Relaxed structures from a DFT study of the reaction BCl3(g) → BCl2* + Cl* (dissociative adsorption) at neighbouring atoms of two dimers in one row (bare Si and bare Si) on otherwise H-covered Si(001)-2×1

They can include metastable forms and reference structures, such as a clean host or a free molecule. Learned potentials proposed many of the starting structures, and made any amorphous part.

A slab (BCl3H46Si112), relaxed in r2SCAN+rVV10 with the first 64 atoms held:
162
Lattice="15.3748 0 0 0 15.3748 0 0 0 25" pbc="T T F"
H 1.922 0.789 6
H 5.766 0.789 6
H 9.609 0.789 6
H 13.453 0.789 6
H 1.922 3.055 6
H 5.766 3.055 6
H 9.609 3.055 6
H 13.453 3.055 6
H 1.922 4.633 6
H 5.766 4.633 6
H 9.609 4.633 6
H 13.453 4.633 6
H 1.922 6.899 6
H 5.766 6.899 6
H 9.609 6.899 6
H 13.453 6.899 6
H 1.922 8.476 6
H 5.766 8.476 6
H 9.609 8.476 6
H 13.453 8.476 6
H 1.922 10.742 6
H 5.766 10.742 6
H 9.609 10.742 6
H 13.453 10.742 6
H 1.922 12.32 6
H 5.766 12.32 6
H 9.609 12.32 6
H 13.453 12.32 6
H 1.922 14.586 6
H 5.766 14.586 6
H 9.609 14.586 6
H 13.453 14.586 6
Si 1.922 1.922 6.968
Si 5.766 1.922 6.968
Si 9.609 1.922 6.968
Si 13.453 1.922 6.968
Si 1.922 5.766 6.968
Si 5.766 5.766 6.968
Si 9.609 5.766 6.968
Si 13.453 5.766 6.968
Si 1.922 9.609 6.968
Si 5.766 9.609 6.968
Si 9.609 9.609 6.968
Si 13.453 9.609 6.968
Si 1.922 13.453 6.968
Si 5.766 13.453 6.968
Si 9.609 13.453 6.968
Si 13.453 13.453 6.968
Si 0 1.922 8.327
Si 3.844 1.922 8.327
Si 7.687 1.922 8.327
Si 11.531 1.922 8.327
Si 0 5.766 8.327
Si 3.844 5.766 8.327
Si 7.687 5.766 8.327
Si 11.531 5.766 8.327
Si 0 9.609 8.327
Si 3.844 9.609 8.327
Si 7.687 9.609 8.327
Si 11.531 9.609 8.327
Si 0 13.453 8.327
Si 3.844 13.453 8.327
Si 7.687 13.453 8.327
Si 11.531 13.453 8.327
Si 3.876 0 9.684
Si 7.653 0 9.686
Si 11.562 0 9.685
Si 15.343 0 9.684
Si 3.88 3.845 9.687
Si 7.651 3.844 9.687
Si 11.56 3.843 9.682
Si 15.345 3.842 9.681
Si 3.876 7.687 9.685
Si 7.652 7.687 9.686
Si 11.564 7.687 9.682
Si 15.345 7.687 9.683
Si 3.879 11.53 9.686
Si 7.651 11.531 9.686
Si 11.564 11.533 9.68
Si 15.347 11.532 9.681
Si 1.922 0 10.96
Si 9.607 -0.001 10.962
Si 1.924 3.843 10.958
Si 9.605 3.844 10.96
Si 1.923 7.687 10.961
Si 9.609 7.686 10.956
Si 1.925 11.531 10.959
Si 9.609 11.533 10.953
Si 5.764 0.002 11.128
Si 13.453 0.001 11.124
Si 5.767 3.85 11.138
Si 13.453 3.835 11.114
Si 5.762 7.685 11.129
Si 13.454 7.687 11.118
Si 5.765 11.526 11.135
Si 13.455 11.54 11.113
Si 1.922 1.922 12.275
Si 9.607 1.922 12.278
Si 1.923 5.763 12.275
Si 9.608 5.767 12.277
Si 1.927 9.61 12.277
Si 9.62 9.612 12.266
Si 9.612 13.449 12.278
Si 1.923 13.452 12.275
Si 5.765 1.923 12.534
Si 13.452 1.921 12.525
Si 5.763 5.775 12.548
Si 13.454 5.754 12.505
Si 5.756 9.599 12.539
Si 13.459 9.62 12.503
Si 5.759 13.453 12.53
Si 13.456 13.455 12.524
Si 11.435 5.757 13.75
Si 11.442 9.617 13.746
Si 0.108 1.921 13.766
Si 3.731 1.923 13.772
Si 7.797 1.923 13.775
Si 11.423 1.922 13.768
Si 0.097 5.755 13.75
Si 3.724 5.77 13.785
Si 7.804 5.779 13.785
Si 0.1 9.619 13.751
Si 3.726 9.603 13.791
Si 7.803 9.591 13.756
Si 0.11 13.453 13.767
Si 3.731 13.451 13.775
Si 7.791 13.46 13.767
Si 11.428 13.455 13.768
Si 8.419 11.522 14.95
Si 0.715 0 14.987
Si 3.123 0 14.991
Si 8.409 0 14.997
Si 10.817 0 14.99
Si 0.71 3.844 14.985
Si 3.118 3.843 14.994
Si 8.411 3.848 14.995
Si 10.82 3.847 14.987
Si 0.666 7.687 14.959
Si 3.061 7.685 14.991
Si 8.479 7.698 15.009
Si 10.875 7.689 14.96
Si 0.712 11.53 14.986
Si 3.122 11.532 14.999
Si 10.83 11.527 14.98
H 11.434 7.693 16.342
H 0.176 0 16.38
H 3.657 0.001 16.385
H 0.167 3.848 16.376
H 3.649 3.84 16.39
H 7.882 3.848 16.392
H 11.361 3.852 16.378
H 0.128 7.687 16.351
H 3.478 7.679 16.418
H 0.167 11.526 16.376
H 3.651 11.537 16.395
H 11.326 11.519 16.387
H 7.873 15.37 16.389
H 11.354 15.373 16.383
B 7.791 7.74 16.896
Cl 7.661 11.473 16.895
Cl 6.065 7.766 17.177
Cl 8.861 7.719 18.276
